Relaxed point defects in TlK2Sc3O6 (C2/m)

Each is one defect in a periodic cell, named by the atoms that it adds and removes. Nearby atoms may have rearranged, and its site needn't be the most stable one. Unless it was free, the lattice is the bulk crystal's, which may come from another functional.

O in place of one Tl atom (K10O31Sc15Tl4, charge -1), loosely relaxed in r2SCAN:
60
Lattice="0 -9.7012 0 7.4683 0 -6.1977 6.5351 -4.8506 6.1972" pbc="T T T"
K 7.465 -3.068 -6.142
O 5.617 -9.706 -4.079
O 8.413 -8.056 -4.115
O 5.641 -6.487 -4.136
O 8.422 -4.84 -4.148
O 5.638 -3.208 -4.11
O 8.42 -1.637 -4.096
Sc 3.746 -9.668 -3.106
Sc 9.296 -9.702 -3.121
Sc 6.551 -8.078 -3.106
Sc 9.342 -6.486 -3.056
Sc 3.739 -6.448 -3.082
Sc 6.523 -4.849 -3.11
Sc 6.543 -1.608 -3.088
Sc 3.758 -3.248 -3.046
Sc 9.344 -3.197 -3.045
O 10.295 -11.303 -1.998
O 7.496 -9.696 -1.984
O 4.669 -8.058 -1.989
O 10.298 -8.099 -2.016
O 7.486 -6.461 -1.981
O 4.718 -4.852 -2.026
O 10.259 -4.848 -1.979
O 7.494 -3.239 -1.972
O 4.671 -1.615 -1.963
Tl 11.263 -9.746 -0.284
Tl 5.574 -9.697 -0.192
Tl 8.434 -4.828 -0.156
K 11.462 -13.089 0.03
K 2.621 -8.145 -0.025
K 0.021 -6.562 0.001
K 5.588 -6.444 0.034
K 5.593 -3.246 0.032
K 2.607 -1.511 -0.013
K 8.457 -11.304 0.06
K 8.426 -8.1 0.056
K 11.22 -6.506 0.108
Tl 2.789 -4.835 0.292
O 9.393 -12.9 2.018
O 6.569 -11.296 1.992
O 3.677 -9.677 1.995
O 6.549 -8.047 2.042
O 9.373 -6.49 2.049
O 3.731 -3.24 2.048
O 9.334 -9.677 2.082
O 3.723 -6.458 2.055
O 6.494 -4.849 2.118
Sc 4.704 -11.315 3.023
Sc 4.635 -8.141 2.972
Sc 7.488 -12.913 3.108
Sc 7.491 -9.679 3.122
Sc 7.565 -6.438 3.082
Sc 4.736 -4.797 3.269
O 5.616 -12.751 4.114
O 5.587 -9.687 4.137
O 8.469 -4.826 4.106
O 8.401 -11.319 4.167
O 8.408 -8.043 4.178
O 5.645 -6.673 4.167
O 5.683 -5.47 5.039

O in place of one Tl atom (K10O31Sc15Tl4, charge -3), loosely relaxed in r2SCAN:
60
Lattice="0 -9.7012 0 7.4683 0 -6.1977 6.5351 -4.8506 6.1972" pbc="T T T"
O 6.981 -0.915 -5.705
O 5.621 -6.428 -4.155
O 8.404 -8.031 -4.127
O 8.418 -4.838 -4.146
O 5.627 -3.195 -4.122
O 5.415 -9.477 -3.928
O 8.72 -1.691 -3.933
Sc 6.713 -1.358 -3.903
Sc 6.566 -8.02 -3.084
Sc 9.345 -6.494 -3.094
Sc 9.406 -9.693 -3.031
Sc 3.716 -6.446 -3.04
Sc 6.579 -4.761 -3.031
Sc 3.744 -3.153 -3.001
Sc 9.402 -3.242 -2.935
O 7.525 -9.627 -2.088
O 10.324 -8.054 -2.068
O 7.485 -6.447 -1.979
O 10.38 -4.913 -2.03
O 4.7 -4.817 -2.021
O 10.411 -11.347 -1.895
O 4.582 -7.972 -1.899
O 7.587 -3.384 -1.881
O 4.355 -1.574 -1.847
Tl 5.559 -9.738 -0.388
K 8.403 -11.301 -0.052
K 11.234 -6.543 -0.114
K 11.606 -13.229 0.015
K 2.593 -8.175 -0.007
K 8.436 -8.08 0
K 5.594 -6.436 -0.013
Tl 8.49 -4.823 0.012
K 5.57 -3.169 -0.044
K 2.301 -1.438 -0.004
Tl 11.233 -9.799 0.297
Tl 2.771 -4.778 0.287
O 6.571 -8.076 1.923
O 3.683 -6.468 1.915
O 6.528 -4.827 1.931
O 9.348 -12.859 2.011
O 6.558 -11.317 1.96
O 3.701 -9.71 1.989
O 9.375 -9.684 2.001
O 9.373 -6.482 2.031
O 3.752 -3.264 2.008
Sc 7.458 -12.913 3.044
Sc 4.686 -11.314 3.037
Sc 7.471 -9.689 3.015
Sc 4.691 -8.104 2.971
Sc 10.176 -14.537 3.148
Sc 7.441 -6.463 3.065
Sc 4.728 -4.857 3.101
O 5.64 -9.704 4.048
O 5.576 -6.536 3.956
O 5.618 -12.906 4.064
O 8.369 -11.302 4.131
O 8.346 -8.069 4.093
O 8.311 -4.804 4.076
K 6.495 -8.134 6.024
K 6.549 -11.449 6.136

O in place of one Tl atom (K10O31Sc15Tl4, charge -2, atomic moments summing to 0.9 μB), loosely relaxed in r2SCAN:
60
Lattice="0 -9.7012 0 7.4683 0 -6.1977 6.5351 -4.8506 6.1972" pbc="T T T"
O 7.211 -0.873 -5.399
O 5.611 -6.446 -4.179
O 8.42 -4.859 -4.155
O 5.603 -3.229 -4.191
O 5.432 -9.543 -4.082
O 8.424 -8.016 -4.115
O 8.647 -1.714 -4.034
Sc 6.631 -1.485 -3.483
Sc 6.551 -8.052 -3.155
Sc 9.38 -9.689 -3.091
Sc 9.341 -6.484 -3.053
Sc 3.709 -6.438 -3.064
Sc 6.56 -4.795 -3.067
Sc 3.735 -3.194 -3.077
Sc 9.37 -3.256 -2.984
O 7.466 -9.695 -2.109
O 4.693 -4.824 -2.056
O 10.34 -11.337 -1.967
O 10.297 -8.064 -2.032
O 4.611 -8.021 -1.975
O 7.452 -6.457 -2.006
O 10.351 -4.879 -2.005
O 7.476 -3.226 -2.042
O 4.585 -1.587 -2.036
Tl 5.544 -9.719 -0.36
K 11.389 -6.413 -0.065
K 5.58 -3.19 -0.058
K 11.407 -13.024 -0.016
K 8.386 -11.299 -0.049
K 2.584 -8.18 -0.005
K 8.408 -8.085 -0.023
K 5.579 -6.458 -0.021
K 2.513 -1.505 -0.024
Tl 8.454 -4.834 0.106
Tl 11.227 -9.716 0.203
Tl 2.784 -4.829 0.305
O 9.334 -12.876 1.993
O 6.55 -11.327 1.982
O 3.695 -9.704 2.002
O 9.351 -9.688 1.989
O 6.554 -8.071 1.964
O 3.702 -6.469 1.97
O 9.347 -6.466 1.973
O 6.517 -4.835 1.956
O 3.75 -3.255 2.007
Sc 7.461 -9.693 3.04
Sc 4.685 -8.105 3.018
Sc 7.446 -12.925 3.075
Sc 4.685 -11.304 3.053
Sc 7.443 -6.457 3.082
Sc 4.717 -4.852 3.117
Sc 10.212 -4.831 3.085
O 5.585 -6.517 4.038
O 5.597 -12.911 4.105
O 8.378 -11.323 4.128
O 5.637 -9.702 4.094
O 8.384 -8.05 4.097
O 8.367 -4.83 4.086
K 6.547 -11.452 6.146
K 6.546 -8.095 6.09

K in place of one O atom (K11O29Sc15Tl5, charge +1), loosely relaxed in r2SCAN:
60
Lattice="0 -9.7012 0 7.4683 0 -6.1977 6.5351 -4.8506 6.1972" pbc="T T T"
K 7.496 -6.445 -6.156
K 7.509 -3.265 -6.154
Tl 7.564 -9.707 -6.074
O 5.62 -9.695 -4.167
O 5.63 -6.465 -4.201
O 8.424 -4.866 -4.155
O 5.639 -3.222 -4.203
O 8.479 -8.168 -4.07
O 8.467 -1.525 -4.065
Sc 6.476 -8.02 -3.154
Sc 9.372 -6.474 -3.116
Sc 6.558 -4.848 -3.118
Sc 9.378 -3.228 -3.15
Sc 6.483 -1.679 -3.139
Sc 9.016 -9.701 -2.696
O 10.325 -11.264 -2.077
O 10.319 -8.146 -2.057
O 4.689 -8.04 -2.074
O 4.681 -4.837 -2.081
O 10.302 -4.841 -2.061
O 7.489 -3.228 -2.062
O 4.678 -1.657 -2.075
O 7.477 -6.476 -2.047
O 7.269 -9.689 -1.911
Tl 5.533 -9.736 -0.307
Tl 8.381 -4.869 -0.255
Tl 2.851 -4.847 -0.28
K 2.727 -7.895 -0.235
K 2.753 -1.798 -0.235
K 11.186 -12.955 0.021
Tl 11.173 -9.669 -0.033
K 5.603 -6.505 0.042
K 11.204 -6.416 0.024
K 5.608 -3.223 0.039
K 8.365 -11.378 0.062
K 8.327 -8.047 0.075
K 3.48 -9.679 1.824
O 9.373 -12.916 2.013
O 9.318 -9.71 1.979
O 9.372 -6.47 2.002
O 6.525 -4.849 2.036
O 6.497 -11.402 2.096
O 6.491 -8.005 2.099
O 3.806 -6.573 2.115
O 3.817 -3.146 2.086
Sc 7.546 -12.983 3.038
Sc 10.271 -11.286 3.042
Sc 7.431 -9.696 2.98
Sc 10.27 -8.103 3.012
Sc 10.281 -4.849 3.039
Sc 7.548 -6.421 3.055
Sc 4.694 -4.855 3.066
Sc 4.856 -11.562 3.355
Sc 4.858 -7.843 3.377
O 8.387 -11.267 4.112
O 5.545 -9.707 4.053
O 8.403 -8.121 4.077
O 8.478 -4.843 4.111
O 5.679 -13.04 4.284
O 5.692 -6.356 4.294

K in place of one O atom (K11O29Sc15Tl5, charge +3), loosely relaxed in r2SCAN:
60
Lattice="0 -9.7012 0 7.4683 0 -6.1977 6.5351 -4.8506 6.1972" pbc="T T T"
K 7.486 -3.197 -6.177
K 8.242 -8.21 -4.43
O 5.635 -3.254 -4.171
O 5.635 -6.553 -4.123
O 8.443 -4.938 -4.135
O 8.501 -1.573 -4.069
O 5.6 -9.626 -4.048
Sc 6.568 -4.879 -3.069
Sc 3.756 -3.231 -3.054
Sc 9.331 -3.242 -3.113
Sc 6.568 -1.586 -3.103
Sc 9.526 -9.966 -2.775
Sc 6.192 -8.111 -2.759
Sc 9.477 -6.236 -2.821
O 7.557 -9.623 -2.107
O 10.183 -8.062 -2.125
O 7.504 -6.593 -2.125
O 4.678 -4.88 -2.06
O 7.487 -3.237 -2.067
O 4.656 -1.631 -2.067
O 4.457 -8.053 -1.958
O 10.413 -4.771 -1.986
O 10.376 -11.484 -1.946
K 2.845 -8.109 -0.143
K 5.598 -3.22 -0.103
K 8.399 -11.338 -0.028
K 8.42 -8.087 -0.036
K 5.587 -6.441 -0.005
K 2.768 -1.595 0
K 11.271 -12.967 0.06
K 11.263 -6.454 0.064
Tl 2.779 -4.853 0.062
Tl 8.418 -4.845 0.171
Tl 5.6 -9.718 0.277
Tl 11.197 -9.691 0.38
O 6.535 -4.858 1.937
O 9.328 -12.946 1.969
O 6.525 -11.311 1.952
O 9.336 -9.698 2.004
O 6.502 -8.083 1.97
O 3.64 -6.476 2.025
O 9.354 -6.488 1.992
O 3.744 -3.228 1.962
O 3.655 -9.707 2.06
Sc 4.68 -4.816 2.937
Sc 7.496 -12.915 2.966
Sc 7.49 -6.53 2.982
Sc 4.715 -11.352 3.06
Sc 10.195 -11.281 3.094
Sc 7.465 -9.672 3.084
Sc 4.624 -8.1 3.103
Sc 10.235 -4.919 3.088
O 5.639 -12.955 4.073
O 8.351 -11.338 4.107
O 5.606 -9.687 4.069
O 8.374 -8.064 4.115
O 5.606 -6.445 4.106
O 8.352 -4.87 4.09
Tl 6.499 -4.905 5.557
K 6.425 -11.172 5.953

K in place of one O atom (K11O29Sc15Tl5, charge -3), loosely relaxed in r2SCAN:
60
Lattice="0 -9.7012 0 7.4683 0 -6.1977 6.5351 -4.8506 6.1972" pbc="T T T"
K 7.482 -6.446 -6.175
K 7.495 -3.215 -6.092
O 8.289 -7.899 -4.172
O 5.628 -6.411 -4.146
O 8.37 -4.85 -4.132
O 8.208 -1.76 -4.114
O 5.534 -9.716 -4.015
O 5.604 -3.24 -4.047
Sc 9.057 -9.673 -3.224
Sc 9.322 -3.232 -3.165
Sc 6.448 -7.988 -3.125
Sc 9.339 -6.463 -3.133
Sc 6.522 -4.846 -3.072
Sc 6.464 -1.69 -2.971
O 10.232 -11.178 -2.396
O 10.207 -8.206 -2.287
O 4.586 -7.946 -2.162
O 7.453 -9.57 -2.108
O 4.614 -4.857 -2.06
O 4.515 -1.683 -2.058
O 7.455 -6.465 -1.969
O 10.304 -4.846 -2.03
O 7.518 -3.293 -1.97
Tl 5.789 -10.024 -0.439
Tl 11.299 -9.666 -0.221
K 2.831 -7.894 -0.247
K 8.612 -11.351 -0.1
Tl 2.787 -4.87 -0.124
Tl 8.408 -4.897 -0.14
K 2.799 -1.809 -0.128
K 8.436 -8.139 -0.025
K 5.619 -6.61 0.046
K 11.293 -13.049 0.091
K 5.58 -3.352 0.052
Tl 0.305 -9.66 0.216
K 11.311 -6.326 0.175
K 4.121 -9.454 1.787
O 9.314 -12.913 1.957
O 9.236 -9.672 1.973
O 9.317 -6.487 1.995
O 6.517 -4.872 1.991
O 6.395 -11.359 2.14
O 3.797 -3.235 2.097
O 6.436 -8.035 2.168
O 3.825 -6.55 2.156
Sc 7.496 -12.951 3.023
Sc 10.24 -11.266 2.993
Sc 7.414 -9.692 3.03
Sc 10.228 -8.111 3.032
Sc 10.243 -14.527 3.108
Sc 7.513 -6.437 3.072
Sc 4.693 -4.859 3.073
Sc 4.777 -11.556 3.443
Sc 4.797 -7.824 3.651
O 8.364 -11.309 4.069
O 5.581 -9.717 4.14
O 8.356 -8.098 4.126
O 8.41 -4.82 4.09
O 5.683 -13.06 4.233
O 5.734 -6.284 4.311

K in place of one O atom (K11O29Sc15Tl5, charge +2, atomic moments summing to 0.8 μB), relaxed in r2SCAN:
60
Lattice="0 -9.7012 0 7.4683 0 -6.1977 6.5351 -4.8506 6.1972" pbc="T T T"
K 8.487 -7.717 -4.394
O 5.663 -6.536 -4.16
O 5.633 -3.276 -4.186
O 5.557 -9.671 -4.085
O 8.475 -4.948 -4.063
O 8.491 -1.637 -4.098
Sc 6.554 -4.878 -3.063
Sc 3.734 -3.253 -3.058
Sc 9.327 -3.226 -3.082
Sc 6.557 -1.608 -3.149
Sc 9.483 -9.946 -2.881
Sc 6.229 -8.134 -2.869
Sc 9.49 -6.185 -2.626
O 7.551 -9.627 -2.178
O 10.172 -8.073 -2.114
O 7.48 -6.592 -2.094
O 4.68 -4.895 -2.083
O 7.471 -3.231 -2.066
O 4.651 -1.661 -2.076
O 10.35 -11.427 -1.976
O 4.515 -8.064 -2.016
O 10.45 -4.698 -1.912
K 2.916 -8.112 -0.201
K 5.589 -3.257 -0.106
K 8.394 -11.362 -0.049
K 8.394 -8.114 -0.04
K 5.584 -6.442 -0.028
K 2.755 -1.643 -0.038
K 11.296 -12.945 0.053
K 11.295 -6.471 0.052
Tl 5.603 -9.748 0.257
Tl 11.184 -9.683 0.342
Tl 2.761 -4.875 0.296
Tl 8.421 -4.867 0.295
O 6.519 -11.336 1.934
O 6.502 -8.102 1.923
O 6.536 -4.858 1.949
O 9.318 -12.966 1.97
O 3.63 -9.712 1.988
O 9.339 -9.715 1.974
O 9.337 -6.506 1.992
O 3.73 -3.258 1.961
O 3.562 -6.446 2.063
Sc 7.483 -12.939 3.043
Sc 4.703 -11.36 3.028
Sc 4.728 -4.83 3.037
Sc 10.198 -11.291 3.086
Sc 7.462 -9.684 3.053
Sc 4.612 -8.096 3.056
Sc 7.439 -6.53 3.055
Sc 10.229 -4.941 3.089
O 5.584 -9.691 4.005
O 5.544 -6.523 3.994
O 5.611 -12.934 4.065
O 8.364 -11.334 4.075
O 8.363 -8.093 4.089
O 8.366 -4.898 4.097
K 6.402 -11.131 5.877
Tl 6.565 -4.867 5.906
K 6.538 -8.076 6.146

K in place of one O atom (K11O29Sc15Tl5, charge -2, atomic moments summing to 0.7 μB), relaxed in r2SCAN:
60
Lattice="0 -9.7012 0 7.4683 0 -6.1977 6.5351 -4.8506 6.1972" pbc="T T T"
K 7.569 -3.246 -6.075
Tl 7.653 -9.644 -5.986
O 5.657 -6.46 -4.185
O 5.598 -9.707 -4.139
O 8.428 -8.001 -4.12
O 8.399 -4.908 -4.108
O 5.615 -3.252 -4.123
O 8.275 -1.715 -4.113
Sc 9.344 -3.256 -3.171
Sc 9.077 -9.736 -3.055
Sc 6.471 -8.032 -3.11
Sc 9.349 -6.478 -3.055
Sc 6.519 -4.864 -3.092
Sc 6.458 -1.693 -3.034
O 10.318 -11.236 -2.334
O 4.613 -8.019 -2.184
O 7.417 -9.685 -2.092
O 4.647 -4.866 -2.086
O 4.565 -1.653 -2.137
O 10.204 -8.192 -2.043
O 7.441 -6.486 -1.982
O 10.267 -4.814 -1.956
O 7.485 -3.271 -2.006
K 2.731 -8 -0.417
Tl 5.686 -9.935 -0.207
Tl 8.373 -4.867 -0.165
K 2.755 -1.77 -0.21
K 8.496 -11.342 -0.051
Tl 11.248 -9.61 -0.142
K 11.262 -12.908 -0.01
K 8.352 -8.112 0.005
K 5.547 -3.352 -0.001
K 5.58 -6.589 0.068
K 11.229 -6.356 0.127
Tl 2.813 -4.912 0.067
K 3.868 -9.026 1.81
O 9.353 -12.917 1.924
O 6.55 -11.397 2.019
O 9.271 -9.676 1.965
O 9.324 -6.493 1.952
O 6.495 -4.871 2.029
O 3.793 -3.353 2.07
O 6.396 -8 2.241
O 3.857 -6.562 2.382
Sc 7.526 -12.955 2.983
Sc 10.257 -11.273 2.997
Sc 7.436 -9.693 3.006
Sc 10.233 -8.117 3.04
Sc 10.267 -4.847 3.008
Sc 4.798 -11.54 3.116
Sc 7.527 -6.444 3.059
Sc 4.721 -4.863 3.158
Sc 4.861 -7.841 3.784
O 8.376 -11.306 4.04
O 5.543 -9.809 4.047
O 8.462 -4.828 4.041
O 8.378 -8.093 4.053
O 5.661 -12.937 4.187
O 5.796 -6.268 4.424
K 6.549 -11.28 6.181

K in place of one Sc atom (K11O30Sc14Tl5, charge -2), relaxed in r2SCAN:
60
Lattice="0 -9.7012 0 7.4683 0 -6.1977 6.5351 -4.8506 6.1972" pbc="T T T"
Tl 7.439 -9.688 -5.855
O 8.684 -8.108 -4.279
O 5.429 -6.21 -4.286
O 5.455 -0.273 -4.278
O 8.378 -4.847 -4.234
O 8.403 -1.631 -4.225
O 5.584 -3.242 -4.149
Sc 9.37 -6.483 -3.175
Sc 9.371 -3.23 -3.16
K 6.537 -8.066 -3.098
Sc 6.538 -4.838 -3.101
Sc 3.703 -3.226 -3.051
Sc 6.536 -1.634 -3.094
Sc 9.389 -9.699 -3.043
Sc 3.7 -6.483 -3.024
O 10.298 -11.395 -2.066
O 10.253 -8.033 -2.074
O 10.308 -4.825 -2.074
O 7.491 -3.243 -2.055
O 4.694 -4.847 -1.973
O 4.669 -1.629 -1.973
O 7.621 -9.976 -1.92
O 4.385 -8.105 -1.923
O 7.641 -6.21 -1.913
Tl 5.635 -9.686 -0.327
Tl 8.473 -4.788 -0.294
K 11.162 -6.511 -0.076
K 11.222 -12.921 0.004
K 13.97 -11.323 -0.026
K 2.799 -8.12 -0.003
K 8.386 -8.067 -0.004
K 5.64 -6.471 0.014
Tl 2.802 -4.855 -0.001
K 5.649 -3.227 0.042
K 2.801 -1.566 -0.006
K 8.455 -11.363 0.064
Tl 11.133 -9.636 0.291
O 6.561 -11.34 2.027
O 3.752 -9.728 2.047
O 6.544 -8.067 2.036
O 3.793 -6.454 2
O 6.518 -4.849 2.034
O 3.751 -3.228 1.975
O 9.352 -12.886 2.068
O 9.3 -9.67 2.068
O 9.312 -6.541 2.058
Sc 10.22 -4.847 3.04
Sc 7.462 -12.951 3.113
Sc 4.683 -11.309 3.091
Sc 7.436 -9.705 3.083
Sc 4.677 -8.102 3.072
Sc 7.458 -6.457 3.108
Sc 4.704 -4.853 3.109
O 8.388 -4.877 4.143
O 5.594 -12.916 4.153
O 8.343 -11.301 4.195
O 5.621 -9.704 4.157
O 8.388 -8.075 4.212
O 5.58 -6.49 4.159
K 6.489 -8.076 6.151

K in place of one Sc atom (K11O30Sc14Tl5, charge -1, atomic moments summing to 0.9 μB), loosely relaxed in r2SCAN:
60
Lattice="0 -9.7012 0 7.4683 0 -6.1977 6.5351 -4.8506 6.1972" pbc="T T T"
Tl 7.452 -9.687 -5.834
O 5.448 -6.195 -4.324
O 5.48 -0.263 -4.271
O 8.693 -8.1 -4.248
O 8.384 -4.861 -4.199
O 5.6 -3.251 -4.16
O 8.408 -1.639 -4.198
Sc 9.389 -6.478 -3.162
K 6.538 -8.04 -3.077
Sc 3.693 -6.472 -3.053
Sc 6.534 -4.821 -3.102
Sc 9.373 -3.23 -3.139
Sc 6.539 -1.618 -3.089
Sc 9.389 -9.702 -3.031
O 10.302 -11.387 -2.037
O 4.356 -8.101 -1.963
O 10.258 -8.05 -2.032
O 4.681 -4.86 -1.999
O 10.294 -4.825 -2.025
O 7.479 -3.257 -2.015
O 4.659 -1.632 -1.993
O 7.602 -9.969 -1.915
O 7.639 -6.181 -1.836
Tl 5.619 -9.687 -0.337
Tl 8.463 -4.778 -0.268
K 11.187 -6.505 -0.07
K 11.253 -12.921 0
K 2.795 -8.121 -0.006
K 8.373 -8.083 0.003
K 5.603 -6.484 0.022
Tl 2.798 -4.852 -0.002
K 5.615 -3.219 0.041
K 2.795 -1.564 -0.007
K 8.445 -11.344 0.059
Tl 11.154 -9.633 0.263
O 9.345 -12.923 1.997
O 6.55 -11.336 2.02
O 9.31 -9.67 2.034
O 6.534 -8.074 2.035
O 3.778 -6.453 2.029
O 9.312 -6.529 2.013
O 6.517 -4.852 2.005
O 3.733 -3.237 1.997
O 3.748 -9.727 2.058
Sc 10.223 -4.86 3.028
Sc 7.451 -12.96 3.104
Sc 4.683 -11.306 3.09
Sc 7.433 -9.707 3.07
Sc 4.682 -8.109 3.081
Sc 10.232 -8.084 3.127
Sc 7.456 -6.459 3.099
Sc 4.706 -4.855 3.119
O 5.603 -12.923 4.141
O 8.388 -4.879 4.12
O 8.36 -11.308 4.155
O 5.625 -9.707 4.17
O 8.399 -8.078 4.186
O 5.592 -6.485 4.154
K 6.528 -11.332 6.165
K 6.516 -8.07 6.152

Sc in place of one O atom (K10O29Sc16Tl5, charge +1), loosely relaxed in r2SCAN:
60
Lattice="0 -9.7012 0 7.4683 0 -6.1977 6.5351 -4.8506 6.1972" pbc="T T T"
Sc 9.176 -9.721 -4.432
O 5.577 -6.439 -4.162
O 8.385 -4.834 -4.151
O 8.327 -1.781 -4.233
O 5.594 -9.706 -4.118
O 5.579 -3.226 -4.146
Sc 6.465 -8.076 -3.1
Sc 3.707 -6.432 -3.068
Sc 6.55 -4.845 -3.057
Sc 3.705 -3.221 -3.06
Sc 9.311 -3.228 -3.068
Sc 6.499 -1.617 -3.087
Sc 9.358 -6.378 -3.037
O 4.648 -8.041 -2.063
O 7.478 -6.514 -2.083
O 10.312 -4.806 -2.051
O 10.312 -11.428 -1.988
O 7.448 -9.681 -1.974
O 10.358 -7.847 -1.954
O 4.673 -4.84 -2.046
O 7.454 -3.21 -2.009
O 4.652 -1.624 -2.044
Sc 9.461 -9.618 -1.889
K 2.877 -7.931 -0.212
K 2.842 -1.747 -0.205
K 5.595 -6.419 -0.059
K 11.233 -12.897 0.011
K 11.268 -6.401 0.021
K 5.572 -3.24 -0.044
K 8.33 -11.398 0.108
Tl 5.588 -9.684 0.067
K 8.324 -7.928 0.131
Tl 8.434 -4.821 0.094
Tl 2.738 -4.834 0.286
Tl 11.226 -9.657 0.434
O 3.707 -9.665 1.921
O 9.349 -12.915 1.991
O 6.498 -11.298 1.975
O 9.328 -9.674 2.021
O 6.505 -8.034 1.98
O 3.716 -6.423 1.969
O 9.352 -6.443 2.018
O 6.521 -4.817 1.955
O 3.711 -3.202 1.981
Sc 7.472 -12.896 3.015
Sc 7.461 -6.435 3.05
Sc 4.661 -4.815 3.043
Sc 10.28 -14.539 3.077
Sc 4.656 -11.298 3.068
Sc 7.434 -9.667 3.087
Sc 4.675 -8.028 3.062
O 5.609 -12.897 4.092
O 8.351 -11.306 4.087
O 5.563 -9.663 4.057
O 8.344 -8.042 4.095
O 5.597 -6.429 4.081
O 8.387 -4.806 4.098
Tl 6.503 -4.713 5.826
K 6.48 -11.179 6.092
K 6.488 -8.034 6.128

Sc in place of one O atom (K10O29Sc16Tl5, charge +3), loosely relaxed in r2SCAN:
60
Lattice="0 -9.7012 0 7.4683 0 -6.1977 6.5351 -4.8506 6.1972" pbc="T T T"
Sc 7.506 -9.731 -4.408
O 8.486 -1.657 -4.176
O 5.579 -9.685 -4.114
O 5.6 -6.439 -4.087
O 8.386 -4.835 -4.105
O 5.625 -3.201 -4.076
Sc 9.394 -6.39 -3.071
Sc 9.39 -3.248 -3.095
Sc 6.558 -4.841 -3.041
Sc 9.676 -9.704 -2.794
Sc 6.361 -7.878 -2.802
Sc 6.362 -1.802 -2.791
O 7.579 -9.625 -2.304
O 10.343 -4.844 -2.084
O 10.365 -11.391 -1.975
O 4.556 -8.038 -1.993
O 10.335 -7.997 -2.017
O 7.487 -6.446 -1.969
O 4.647 -4.832 -2.004
O 4.57 -1.625 -1.983
O 7.475 -3.225 -1.941
K 11.272 -12.937 0.014
K 8.453 -11.277 -0.019
K 2.808 -8.086 -0.014
K 8.444 -8.078 -0.023
K 5.556 -6.427 0.017
K 11.257 -6.439 -0.001
Tl 2.745 -4.832 -0.025
Tl 8.441 -4.827 0.002
K 5.545 -3.236 0.023
K 2.788 -1.564 -0.004
Tl 5.623 -9.687 0.306
Tl 11.247 -9.677 0.366
O 6.547 -4.831 1.918
O 9.38 -12.897 1.98
O 6.544 -11.286 1.959
O 9.34 -9.675 2.02
O 6.542 -8.081 1.957
O 3.715 -6.467 1.992
O 9.38 -6.47 1.994
O 3.73 -3.198 1.995
O 3.807 -9.7 2.079
Sc 7.52 -12.874 2.902
Sc 7.508 -6.488 2.912
Sc 4.639 -4.834 2.92
Sc 4.736 -11.33 3.119
Sc 10.205 -11.271 3.141
Sc 7.468 -9.682 3.125
Sc 10.207 -8.087 3.141
Sc 4.729 -8.044 3.108
Sc 10.23 -4.832 3.085
O 5.643 -6.425 4.048
O 8.377 -4.831 4.037
O 5.655 -12.948 4.052
O 8.356 -11.324 4.119
O 5.642 -9.679 4.127
O 8.362 -8.035 4.118
Tl 6.565 -4.807 5.365
K 6.514 -11.283 6.176
K 6.53 -8.047 6.188

Sc in place of one O atom (K10O29Sc16Tl5, charge +5), loosely relaxed in r2SCAN:
60
Lattice="0 -9.7012 0 7.4683 0 -6.1977 6.5351 -4.8506 6.1972" pbc="T T T"
K 7.496 -6.425 -6.078
K 7.51 -3.151 -6.117
Sc 7.567 -9.631 -4.479
O 5.637 -3.097 -4.051
O 5.635 -9.589 -4.028
O 8.421 -7.982 -3.961
O 8.44 -1.552 -4.012
O 5.728 -6.433 -3.877
O 8.339 -4.875 -3.875
Sc 9.576 -6.378 -3.128
Sc 6.463 -4.624 -3.081
Sc 9.381 -3.237 -2.981
Sc 6.242 -8.045 -2.788
Sc 9.605 -9.639 -2.691
Sc 6.407 -1.664 -2.685
O 7.497 -9.596 -2.07
O 4.498 -8.025 -1.964
O 4.62 -4.789 -1.984
O 10.406 -4.805 -2.05
O 4.547 -1.569 -1.976
O 10.341 -11.302 -1.867
O 10.352 -7.956 -1.881
O 7.422 -3.174 -1.87
Tl 2.744 -4.789 -0.278
K 11.263 -12.91 0.031
K 8.409 -11.255 0.046
K 2.76 -8.056 0.033
K 11.27 -6.366 0.047
K 8.438 -8.1 0.092
K 5.492 -6.419 0.073
K 5.497 -3.18 0.063
K 2.779 -1.554 0.062
Tl 11.291 -9.657 0.167
Tl 8.37 -4.861 0.16
Tl 5.56 -9.657 0.357
O 9.34 -12.948 1.908
O 6.564 -4.792 1.915
O 6.515 -11.235 2.01
O 9.355 -9.648 2.037
O 6.531 -8.06 2.008
O 3.773 -6.46 2.026
O 9.354 -6.42 1.997
O 3.692 -3.12 2.08
O 3.728 -9.633 2.184
Sc 7.498 -12.826 2.928
Sc 4.644 -4.746 2.924
Sc 7.483 -6.473 2.961
Sc 10.23 -11.223 3.105
Sc 7.461 -9.661 3.136
Sc 10.206 -8.016 3.109
Sc 10.172 -4.835 3.134
Sc 4.695 -11.278 3.17
Sc 4.751 -8.041 3.185
O 5.661 -12.906 4.07
O 8.4 -11.296 4.118
O 8.379 -8.011 4.142
O 5.66 -6.379 4.081
O 8.357 -4.797 4.064
O 5.652 -9.648 4.208
Tl 6.534 -4.788 5.326
